Relaxed structures from a DFT study of these cases:
- an O vacancy with added F near the interface of orthorhombic Hf0.5Zr0.5O2(100) on amorphous SiO2
- an O vacancy near the interface of orthorhombic Hf0.5Zr0.5O2(100) on amorphous SiO2

They can include metastable forms and reference structures, such as a clean host or a free molecule. Learned potentials proposed many of the starting structures, and made any amorphous part.

A periodic cell (FHf25O174Si37Zr25, net moment 1 μB), relaxed in r2SCAN:
262
Lattice="11.3069 0 0 0.0483 11.343 0 0 0 25.8547" pbc="T T T"
O 9.686 8.035 0.017
O 11.197 10.305 0.032
O 6.709 1.114 0.168
O 2.866 6.046 0.223
O 9.287 1.914 0.276
O 0.334 6.808 0.341
O 4.936 7.686 0.27
O 7.263 8.873 0.295
O 4.851 4.144 0.435
O 2.456 10.96 0.408
Hf 1.079 4.992 0.941
Zr 2.425 1.881 0.973
Zr 9.109 4.163 0.952
Hf 3.558 9.338 1.104
Zr 11.303 8.643 1.197
Zr 4.647 5.87 1.334
Zr 6.831 10.741 1.279
Hf 10.459 0.647 1.434
Hf 5.898 2.813 1.39
Hf 8.242 7.427 1.416
O 8.796 10.769 1.741
O 4.249 1.615 1.805
O 10.914 3.696 1.817
O 6.608 6.212 1.867
O 1.862 8.472 1.908
O 7.695 3.345 2.448
O 2.026 3.447 2.445
O 5.331 10.104 2.417
O 0.938 1.115 2.467
O 8.909 5.633 2.584
O 9.928 7.95 2.57
O 3.232 5.611 2.716
O 4.16 7.941 2.681
O 11.035 10.268 2.687
O 6.484 1.048 2.755
O 0.71 6.13 2.947
O 5.295 4.045 3.032
O 7.497 8.678 2.995
O 3.016 10.732 3.041
O 9.785 1.639 3.114
Zr 4.602 0.527 3.641
Zr 0.261 2.875 3.624
Zr 2.424 7.346 3.643
Zr 7.071 5.135 3.666
Zr 9.273 9.718 3.733
Hf 7.95 1.835 4.03
Hf 3.427 4.096 4.048
Hf 10.316 6.319 4.023
Hf 5.657 8.604 3.977
Hf 1.255 10.904 3.989
O 3.485 1.999 4.467
O 10.325 4.253 4.516
O 5.82 6.543 4.478
O 1.233 8.812 4.509
O 8.085 11.116 4.529
O 0.504 1.301 5.04
O 5.062 10.349 5.044
O 7.292 3.573 5.078
O 9.571 8.11 5.068
O 1.674 3.57 5.242
O 2.746 5.829 5.156
O 8.473 5.845 5.223
O 6.174 1.31 5.341
O 3.939 8.094 5.272
O 10.711 10.402 5.277
O 4.679 4.261 5.736
O 0.181 6.531 5.733
O 6.959 8.822 5.69
O 2.467 11.091 5.726
O 9.162 2.027 5.768
Zr 2.302 1.813 6.302
Zr 9.105 4.097 6.311
Zr 4.573 6.36 6.302
Zr 0.071 8.646 6.283
Zr 6.849 10.903 6.302
Hf 10.361 0.646 6.622
Hf 8.123 7.435 6.6
Hf 3.646 9.688 6.623
Hf 5.856 2.887 6.679
Hf 1.364 5.144 6.676
O 6.434 6.233 7.114
O 1.925 8.557 7.136
O 4.136 1.737 7.192
O 10.949 3.973 7.168
O 8.677 10.839 7.178
O 0.821 1.136 7.614
O 7.624 3.438 7.736
O 3.148 5.66 7.72
O 9.891 7.961 7.659
O 5.402 10.239 7.67
O 8.783 5.696 7.848
O 11.029 10.225 7.833
O 1.993 3.397 7.947
O 4.277 7.985 7.868
O 6.524 1.165 7.994
O 7.513 8.564 8.336
O 9.757 1.755 8.435
O 5.235 3.951 8.438
O 0.748 6.26 8.364
O 3.055 10.817 8.383
Zr 6.943 5.225 8.929
Zr 2.5 7.437 8.896
Zr 9.213 9.747 8.899
Zr 4.739 0.644 8.978
Zr 0.17 2.897 8.964
Hf 10.203 6.435 9.196
Hf 1.206 10.832 9.154
Hf 5.7 8.705 9.293
Hf 7.927 1.937 9.368
Hf 3.42 4.046 9.364
O 1.185 8.768 9.648
O 5.684 6.606 9.686
O 10.288 4.361 9.821
O 3.509 1.971 9.988
O 8.266 11.28 9.974
O 0.603 1.22 10.128
O 2.721 5.827 10.281
O 9.6 8.169 10.257
O 5.138 10.458 10.262
O 7.293 3.708 10.43
O 8.402 5.994 10.408
O 10.701 10.391 10.376
O 3.886 8.197 10.534
O 1.583 3.557 10.634
O 6.176 1.457 10.66
O 7.018 8.952 10.947
O 11.284 6.549 11.042
O 4.66 4.287 11.075
O 2.227 10.833 11.11
O 9.155 2.211 11.163
Zr 2.156 1.566 11.517
Zr 9.034 4.292 11.506
Zr 4.458 6.394 11.467
Zr 0.13 8.675 11.466
Hf 10.002 0.424 11.689
Zr 6.753 10.957 11.687
Hf 1.232 5.284 11.873
Hf 8.244 7.577 11.86
Hf 5.895 3.026 12.15
O 6.396 6.403 12.159
Hf 3.356 9.498 12.241
O 1.837 8.191 12.257
O 10.86 4.007 12.524
O 0.253 1.494 12.645
O 8.476 11.108 12.608
O 3.47 0.965 12.921
O 3.023 5.781 12.864
O 9.886 8.215 12.931
O 8.772 5.822 12.997
O 5.166 10.342 13.034
O 11.002 10.346 12.964
O 6.065 1.235 13.189
O 4.61 7.745 13.178
O 1.894 3.278 13.257
O 7.442 3.818 13.255
Si 0.276 2.894 13.429
O 4.522 3.392 13.6
Si 6.103 7.264 13.578
O 7.289 8.314 13.552
Si 4.758 0.428 13.756
O 0.809 5.845 13.803
Si 10.364 9.312 14.057
O 2.715 9.846 14.1
Si 7.801 5.176 14.154
Si 3.147 3.47 14.399
Si 2.293 6.092 14.35
O 6.471 6.039 14.618
O 0.344 8.731 14.835
O 11.071 2.741 14.905
Si 1.929 8.917 15.142
O 2.876 4.839 15.21
O 2.573 7.426 15.188
O 9.279 9.697 15.203
O 4.598 0.442 15.376
O 2.782 2.269 15.433
O 8.703 5.044 15.481
O 0.545 0.394 16.032
Si 11.159 1.832 16.239
Si 3.97 1.619 16.315
O 5.056 2.818 16.42
O 9.536 7.454 16.478
O 9.626 1.531 16.648
O 1.938 9.575 16.638
Si 9.359 9.049 16.708
Si 9.257 5.889 16.761
Si 0.755 10.546 17.146
O 7.503 2.935 17.196
O 10.628 5.165 17.227
O 0.536 2.783 17.353
O 10.655 9.748 17.406
Si 5.995 3.218 17.655
O 8.034 9.304 17.66
O 3.517 1.262 17.832
Si 8.743 2.16 17.835
O 8.207 5.81 17.963
O 5.828 4.748 18.055
Si 11.018 3.915 18.175
O 5.797 7.028 18.51
O 1.17 11.307 18.513
O 8.162 0.976 18.741
O 9.662 3.18 18.703
Si 6.837 5.783 18.79
O 5.578 2.342 18.95
Si 7.431 9.125 19.164
Si 4.149 1.657 19.294
O 0.615 4.392 19.392
O 5.821 9.127 19.424
O 1.415 6.93 19.723
F 8.019 7.763 19.732
O 10.298 0.093 19.968
Si 0.559 10.976 19.967
O 4.449 0.311 20.114
Si 8.728 0.27 20.068
O 0.668 9.387 20.112
O 8.021 10.208 20.19
O 3.3 2.592 20.335
O 7.227 5.333 20.293
Si 1.204 5.472 20.401
O 3.234 8.778 20.405
Si 1.697 8.265 20.599
Si 4.831 8.823 20.708
O 2.65 5.031 20.924
O 5.097 4.237 21.146
O 1.259 0.402 21.152
O 8.443 1.171 21.342
Si 3.582 3.824 21.393
O 5.24 7.444 21.43
Si 6.554 4.697 21.612
Si 4.749 0.169 21.707
O 0.226 5.606 21.687
O 5.158 9.952 21.835
O 7.376 3.414 22.119
O 1.232 7.971 22.134
O 5.928 1.161 22.185
Si 7.391 1.828 22.334
O 3.439 0.506 22.552
Si 1.838 0.656 22.622
O 6.453 5.726 22.859
Si 0.515 6.688 22.859
O 3.422 3.643 23.007
Si 5.477 7.009 22.971
O 1.446 2.128 23.173
O 4.094 6.697 23.722
O 10.451 6.864 23.695
O 1.316 10.925 23.701
O 8.019 1.525 23.79
O 6.219 8.187 23.816
O 1.63 6.221 23.915
Si 2.548 2.878 24.145
Si 2.828 6.976 24.724
O 3.35 1.784 25.01
O 2.649 8.509 25.201
Si 7.894 1.968 25.302
Si 10.197 6.494 25.273
Si 5.886 8.697 25.295
Si 1.161 11.13 25.282
O 1.879 3.627 25.474
O 10.68 4.834 25.514
O 5.213 10.131 25.641
O 7.413 3.467 25.682
O 0.603 1.259 25.787
O 8.646 5.945 25.813

A periodic cell (FHf25O174Si37Zr25, charge +1), relaxed in r2SCAN:
262
Lattice="11.3069 0 0 0.0483 11.343 0 0 0 25.8547" pbc="T T T"
O 9.654 7.985 0.035
O 11.167 10.26 0.031
O 6.687 1.065 0.153
O 9.264 1.86 0.248
O 2.809 5.989 0.264
O 0.303 6.76 0.336
O 4.917 7.641 0.305
O 7.245 8.831 0.297
O 4.83 4.099 0.425
O 2.424 10.909 0.394
Zr 2.407 1.832 0.963
Zr 9.078 4.108 0.967
Hf 1.045 4.937 0.954
Hf 3.542 9.31 1.121
Zr 11.285 8.602 1.2
Zr 4.632 5.814 1.346
Zr 6.824 10.704 1.282
Hf 10.443 0.614 1.434
Hf 5.882 2.773 1.387
Hf 8.22 7.391 1.441
O 8.784 10.736 1.743
O 4.234 1.574 1.787
O 10.887 3.637 1.822
O 6.587 6.176 1.88
O 1.847 8.425 1.893
O 7.681 3.305 2.447
O 2.015 3.418 2.431
O 5.32 10.072 2.415
O 0.933 1.084 2.459
O 8.894 5.597 2.596
O 9.919 7.916 2.581
O 3.237 5.584 2.741
O 4.14 7.923 2.7
O 11.028 10.238 2.682
O 6.471 1.016 2.752
O 0.7 6.082 2.937
O 5.285 4.012 3.02
O 7.488 8.655 2.998
O 3.007 10.7 3.024
O 9.776 1.6 3.115
Zr 4.592 0.496 3.636
Zr 0.258 2.846 3.627
Zr 7.062 5.106 3.676
Zr 2.413 7.316 3.65
Zr 9.271 9.694 3.737
Hf 7.943 1.806 4.035
Hf 10.312 6.292 4.028
Hf 5.649 8.582 3.983
Hf 1.248 10.881 3.985
Hf 3.426 4.069 4.059
O 3.485 1.973 4.46
O 10.327 4.227 4.518
O 5.824 6.524 4.482
O 1.23 8.794 4.497
O 8.081 11.092 4.529
O 0.507 1.281 5.04
O 5.063 10.334 5.048
O 7.294 3.551 5.081
O 9.572 8.092 5.072
O 1.678 3.548 5.245
O 2.749 5.811 5.166
O 8.477 5.825 5.229
O 6.18 1.292 5.348
O 3.944 8.076 5.279
O 10.712 10.388 5.272
O 4.686 4.243 5.731
O 0.189 6.517 5.722
O 6.957 8.808 5.694
O 2.473 11.075 5.717
O 9.165 2.011 5.765
Zr 2.316 1.795 6.302
Zr 9.112 4.081 6.313
Zr 4.585 6.347 6.303
Zr 0.082 8.634 6.28
Zr 6.858 10.888 6.305
Hf 10.371 0.638 6.619
Hf 8.133 7.427 6.601
Hf 3.658 9.679 6.624
Hf 5.867 2.876 6.684
Hf 1.374 5.135 6.677
O 6.446 6.223 7.115
O 1.944 8.542 7.118
O 4.146 1.736 7.196
O 10.955 3.976 7.172
O 8.689 10.839 7.176
O 0.832 1.137 7.62
O 7.637 3.435 7.741
O 3.165 5.652 7.723
O 9.905 7.959 7.654
O 5.417 10.238 7.69
O 11.051 10.224 7.821
O 8.795 5.694 7.856
O 4.302 7.981 7.868
O 6.533 1.166 8.003
O 1.999 3.4 7.952
O 7.531 8.566 8.333
O 9.771 1.763 8.433
O 5.253 3.96 8.438
O 0.768 6.269 8.353
O 3.072 10.825 8.371
Zr 6.962 5.229 8.928
Zr 2.527 7.438 8.882
Zr 9.231 9.751 8.893
Zr 4.751 0.643 8.989
Zr 0.176 2.911 8.967
Hf 1.222 10.868 9.139
Hf 10.225 6.44 9.19
Hf 5.724 8.719 9.298
Hf 7.94 1.949 9.368
Hf 3.434 4.06 9.356
O 1.24 8.803 9.623
O 5.722 6.623 9.69
O 10.31 4.378 9.832
O 3.526 1.988 9.977
O 8.293 11.299 9.971
O 0.602 1.242 10.146
O 9.636 8.177 10.242
O 2.749 5.844 10.281
O 10.729 10.404 10.347
O 5.136 10.461 10.308
O 7.308 3.725 10.442
O 8.434 6.009 10.426
O 3.917 8.206 10.518
O 1.61 3.576 10.647
O 6.196 1.467 10.662
O 7.063 8.979 10.943
O 0.041 6.577 11.018
O 4.673 4.311 11.072
O 2.282 10.89 11.091
O 9.182 2.242 11.161
Zr 0.201 8.697 11.419
Zr 2.186 1.602 11.52
Zr 9.054 4.315 11.518
Zr 4.496 6.418 11.457
Hf 10.058 0.463 11.653
Zr 6.807 10.986 11.699
Hf 1.271 5.313 11.878
Hf 8.298 7.605 11.854
Hf 5.915 3.063 12.14
O 6.438 6.432 12.165
Hf 3.445 9.557 12.188
O 1.903 8.275 12.255
O 10.883 4.062 12.538
O 8.545 11.131 12.597
O 0.287 1.543 12.661
O 3.539 1.074 12.92
O 3.058 5.846 12.863
O 9.972 8.241 12.894
O 11.098 10.39 12.896
O 8.812 5.861 13.038
O 4.661 7.812 13.149
O 5.217 10.424 13.068
O 6.139 1.301 13.197
O 1.9 3.36 13.288
O 7.455 3.864 13.255
Si 0.289 2.942 13.442
O 7.343 8.359 13.541
O 4.559 3.479 13.619
Si 6.146 7.321 13.56
Si 4.817 0.524 13.767
O 0.844 5.949 13.799
Si 10.471 9.359 13.974
O 2.808 9.959 14.059
Si 7.805 5.215 14.155
Si 2.33 6.203 14.339
Si 3.173 3.583 14.395
O 6.498 6.109 14.631
O 0.437 8.83 14.812
O 11.014 2.79 14.901
Si 2.025 9.043 15.103
O 9.373 9.697 15.12
O 2.909 4.953 15.212
O 2.642 7.538 15.177
O 4.701 0.64 15.396
O 2.822 2.396 15.454
O 8.645 5.016 15.534
O 0.36 0.431 16.03
Si 10.999 1.88 16.231
Si 4.037 1.803 16.324
O 9.745 7.352 16.308
O 5.063 3.075 16.495
Si 9.567 8.943 16.538
O 9.435 1.71 16.643
O 2.031 9.761 16.585
Si 9.273 5.88 16.747
Si 0.766 10.607 17.116
O 10.777 9.638 17.346
O 0.437 2.741 17.377
O 10.505 5.079 17.39
O 7.471 3.3 17.472
O 8.23 9.102 17.489
O 3.561 1.41 17.828
Si 5.911 3.56 17.76
Si 8.613 2.259 17.918
O 8.183 6.133 17.956
O 5.754 5.154 18.148
Si 10.962 3.817 18.291
O 0.982 0.015 18.532
O 7.931 1.028 18.695
O 9.638 3.071 18.884
Si 6.939 5.915 18.912
O 5.473 2.685 19.036
Si 7.951 8.799 19.02
O 6.614 7.681 19.212
O 5.268 8.294 19.186
Si 4.15 1.785 19.304
O 0.616 4.255 19.471
O 1.2 6.842 19.744
F 9.069 7.953 19.723
O 10.038 11.164 19.794
Si 8.435 0.136 19.934
O 7.616 10.087 19.878
Si 0.319 10.936 19.924
O 4.584 0.403 19.996
O 0.558 9.359 20.038
O 3.257 2.591 20.411
O 7.277 5.346 20.361
Si 1.122 5.389 20.464
O 3.035 8.606 20.509
Si 1.456 8.185 20.61
Si 4.608 8.53 20.775
O 2.61 5.059 20.959
O 0.853 0.399 21.178
O 5.041 4.338 21.16
O 8.176 0.853 21.32
Si 3.542 3.85 21.437
Si 4.665 0.055 21.579
Si 6.534 4.619 21.641
O 5.124 7.247 21.556
O 5.137 9.829 21.557
O 0.161 5.481 21.758
O 7.263 3.231 21.968
O 0.958 7.945 22.127
O 3.243 0.249 22.272
O 5.758 1.007 22.304
Si 7.241 1.661 22.332
Si 1.686 0.585 22.549
O 6.505 5.609 22.922
Si 0.409 6.613 22.898
O 3.41 3.621 23.035
O 1.449 2.083 23.109
Si 5.465 6.845 23.097
O 10.349 6.767 23.722
O 1.24 10.885 23.688
O 7.963 1.491 23.758
O 6.168 8.104 23.838
O 1.605 6.223 23.889
O 4.107 6.499 23.854
Si 2.518 2.81 24.135
Si 2.795 6.908 24.766
O 3.311 1.691 24.965
O 2.663 8.456 25.184
Si 7.868 1.921 25.286
Si 10.149 6.435 25.311
Si 5.859 8.648 25.322
Si 1.126 11.087 25.275
O 1.859 3.565 25.461
O 10.646 4.78 25.532
O 5.189 10.085 25.637
O 7.391 3.419 25.67
O 0.578 1.219 25.776
O 8.605 5.892 25.842

A periodic cell (FHf25O174Si37Zr25, net moment 1 μB), relaxed in r2SCAN:
262
Lattice="11.3069 0 0 0.0483 11.343 0 0 0 25.8547" pbc="T T T"
O 11.22 10.305 0.016
O 6.739 1.091 0.181
O 2.872 6.052 0.24
O 9.318 1.914 0.306
O 0.328 6.793 0.343
O 4.946 7.684 0.259
O 7.269 8.867 0.264
O 4.873 4.14 0.425
O 2.47 10.972 0.394
Zr 2.446 1.881 0.942
Hf 1.087 4.981 0.935
Zr 9.119 4.149 0.952
Hf 3.563 9.351 1.116
Zr 11.311 8.64 1.177
Zr 4.662 5.867 1.328
Zr 6.85 10.717 1.291
Hf 10.491 0.638 1.435
Hf 5.917 2.802 1.377
Hf 8.248 7.426 1.401
O 8.82 10.761 1.736
O 4.264 1.608 1.785
O 10.924 3.7 1.825
O 6.617 6.217 1.865
O 1.862 8.472 1.907
O 7.707 3.339 2.439
O 2.043 3.448 2.429
O 5.339 10.105 2.426
O 0.962 1.116 2.46
O 8.915 5.632 2.581
O 9.935 7.949 2.554
O 3.259 5.613 2.723
O 4.167 7.945 2.678
O 11.056 10.26 2.681
O 6.496 1.045 2.756
O 0.725 6.126 2.947
O 5.309 4.035 3.023
O 7.501 8.696 2.97
O 3.027 10.726 3.029
O 9.805 1.631 3.116
Zr 4.615 0.528 3.635
Zr 0.279 2.874 3.62
Zr 2.431 7.344 3.637
Zr 7.079 5.133 3.661
Zr 9.288 9.718 3.723
Hf 7.967 1.831 4.026
Hf 3.441 4.094 4.043
Hf 10.325 6.316 4.014
Hf 5.665 8.605 3.975
Hf 1.27 10.902 3.985
O 3.494 1.997 4.458
O 10.337 4.252 4.514
O 5.833 6.545 4.473
O 1.248 8.813 4.511
O 8.098 11.114 4.525
O 0.516 1.3 5.035
O 5.069 10.351 5.042
O 7.304 3.571 5.072
O 9.58 8.108 5.056
O 1.686 3.57 5.238
O 2.753 5.83 5.156
O 8.483 5.844 5.221
O 6.184 1.309 5.338
O 3.951 8.095 5.271
O 10.722 10.402 5.273
O 4.691 4.263 5.729
O 0.188 6.532 5.728
O 6.97 8.824 5.681
O 2.48 11.094 5.721
O 9.172 2.027 5.766
Zr 2.309 1.813 6.298
Zr 9.114 4.098 6.308
Zr 4.578 6.362 6.299
Zr 0.079 8.646 6.279
Zr 6.858 10.904 6.297
Hf 10.37 0.645 6.618
Hf 8.131 7.436 6.595
Hf 3.654 9.691 6.621
Hf 5.866 2.888 6.674
Hf 1.37 5.146 6.673
O 6.44 6.238 7.109
O 1.931 8.564 7.137
O 4.143 1.741 7.188
O 10.957 3.976 7.167
O 8.685 10.843 7.176
O 0.828 1.138 7.61
O 7.63 3.442 7.732
O 3.154 5.663 7.719
O 9.895 7.964 7.652
O 5.408 10.243 7.666
O 8.787 5.699 7.847
O 11.036 10.227 7.833
O 1.998 3.4 7.948
O 4.281 7.99 7.867
O 6.532 1.168 7.989
O 7.516 8.57 8.33
O 9.765 1.759 8.433
O 5.239 3.954 8.433
O 0.753 6.267 8.358
O 3.061 10.823 8.383
Zr 6.942 5.232 8.924
Zr 2.504 7.444 8.895
Zr 9.218 9.751 8.897
Zr 4.744 0.652 8.975
Zr 0.175 2.898 8.964
Hf 10.208 6.438 9.192
Hf 1.214 10.834 9.156
Hf 5.703 8.714 9.29
Hf 7.933 1.942 9.363
Hf 3.423 4.054 9.362
O 5.683 6.616 9.68
O 1.189 8.772 9.652
O 10.295 4.366 9.823
O 3.519 1.978 9.999
O 8.277 11.287 9.977
O 0.616 1.224 10.124
O 9.602 8.171 10.25
O 2.717 5.835 10.278
O 5.146 10.468 10.259
O 7.295 3.713 10.424
O 8.403 5.996 10.405
O 10.705 10.395 10.378
O 3.884 8.213 10.539
O 6.181 1.464 10.648
O 1.591 3.559 10.642
O 7.024 8.963 10.94
O 11.29 6.553 11.04
O 4.663 4.308 11.062
O 2.231 10.838 11.118
O 9.157 2.218 11.16
Zr 2.16 1.568 11.525
Zr 9.035 4.296 11.504
Zr 4.449 6.411 11.462
Zr 0.128 8.68 11.467
Hf 9.993 0.425 11.688
Zr 6.747 10.965 11.686
Hf 8.239 7.58 11.848
Hf 1.228 5.284 11.876
Hf 5.891 3.038 12.13
O 6.388 6.421 12.148
O 1.831 8.209 12.276
Hf 3.348 9.511 12.278
O 10.856 4.009 12.527
O 0.251 1.494 12.64
O 8.466 11.122 12.613
O 3.458 0.958 12.947
O 3.014 5.801 12.863
O 9.882 8.207 12.917
O 8.765 5.825 13
O 10.978 10.346 12.972
O 5.167 10.358 13.057
O 6.062 1.254 13.17
O 7.429 3.824 13.245
O 4.602 7.762 13.18
O 1.879 3.278 13.28
Si 0.262 2.889 13.434
O 7.285 8.326 13.539
O 4.502 3.401 13.569
Si 6.098 7.28 13.568
Si 4.768 0.453 13.768
O 0.802 5.851 13.806
Si 7.782 5.181 14.145
Si 10.336 9.301 14.053
O 2.699 9.857 14.139
Si 3.146 3.486 14.401
Si 2.285 6.112 14.352
O 6.46 6.051 14.601
O 0.313 8.726 14.838
O 11.021 2.725 14.897
O 2.884 4.861 15.206
O 2.546 7.441 15.208
Si 1.891 8.931 15.168
O 9.224 9.642 15.186
O 4.66 0.512 15.393
O 2.817 2.298 15.462
O 8.663 5.024 15.487
O 0.391 0.363 16.027
Si 11.061 1.826 16.239
Si 4.053 1.709 16.324
O 5.114 2.942 16.353
O 9.499 7.397 16.494
O 9.517 1.617 16.666
Si 9.267 8.993 16.691
O 1.85 9.592 16.666
Si 9.242 5.83 16.767
O 10.613 5.106 17.233
Si 0.629 10.531 17.156
O 0.503 2.735 17.345
O 7.524 3.186 17.264
O 10.546 9.704 17.409
Si 6.001 3.578 17.541
O 5.821 5.212 17.553
O 7.903 9.196 17.589
O 3.653 1.381 17.863
Si 8.675 2.263 17.88
O 8.18 5.733 18.006
Si 11.04 3.877 18.203
O 0.994 11.316 18.527
O 7.998 1.081 18.717
O 9.681 3.174 18.781
O 5.503 2.883 18.913
Si 7.234 9 19.079
O 5.605 8.894 19.228
Si 4.277 1.898 19.292
O 0.706 4.331 19.376
Si 8.284 6.151 19.563
O 1.286 6.914 19.711
O 7.825 7.664 19.76
F 9.822 6.113 19.924
O 10.1 11.301 19.923
Si 8.487 0.235 19.999
O 7.695 10.217 20.03
Si 0.35 10.968 19.97
O 4.822 0.604 20.074
O 0.558 9.39 20.14
O 3.329 2.676 20.371
Si 1.22 5.447 20.396
O 3.116 8.732 20.361
O 7.516 5.136 20.515
Si 1.579 8.246 20.585
Si 4.721 8.753 20.605
O 2.728 5.136 20.862
O 0.972 0.462 21.16
O 5.149 4.343 21.2
O 8.222 1.109 21.304
Si 3.622 3.926 21.402
O 5.161 7.423 21.411
Si 4.757 0.189 21.644
O 5.082 9.952 21.636
O 0.327 5.47 21.75
Si 6.608 4.661 21.762
O 1.156 7.929 22.124
O 3.324 0.478 22.286
O 7.245 3.321 22.371
Si 1.752 0.683 22.545
O 5.86 1.032 22.474
Si 7.319 1.721 22.458
O 6.49 5.798 22.908
Si 0.518 6.623 22.869
O 3.405 3.71 23.002
Si 5.451 7.042 22.955
O 1.442 2.158 23.135
O 4.092 6.692 23.734
O 10.436 6.793 23.679
O 1.328 10.951 23.676
O 8.118 1.404 23.829
O 6.153 8.268 23.77
O 1.633 6.231 23.95
Si 2.544 2.89 24.113
Si 2.836 6.985 24.742
O 3.347 1.775 24.952
O 2.653 8.518 25.212
Si 7.937 1.927 25.317
Si 10.197 6.471 25.268
Si 5.875 8.714 25.282
Si 1.179 11.138 25.259
O 1.896 3.625 25.463
O 10.686 4.814 25.514
O 7.44 3.431 25.658
O 5.211 10.141 25.666
O 0.615 1.263 25.775
O 8.649 5.93 25.815
O 9.692 8.023 25.847
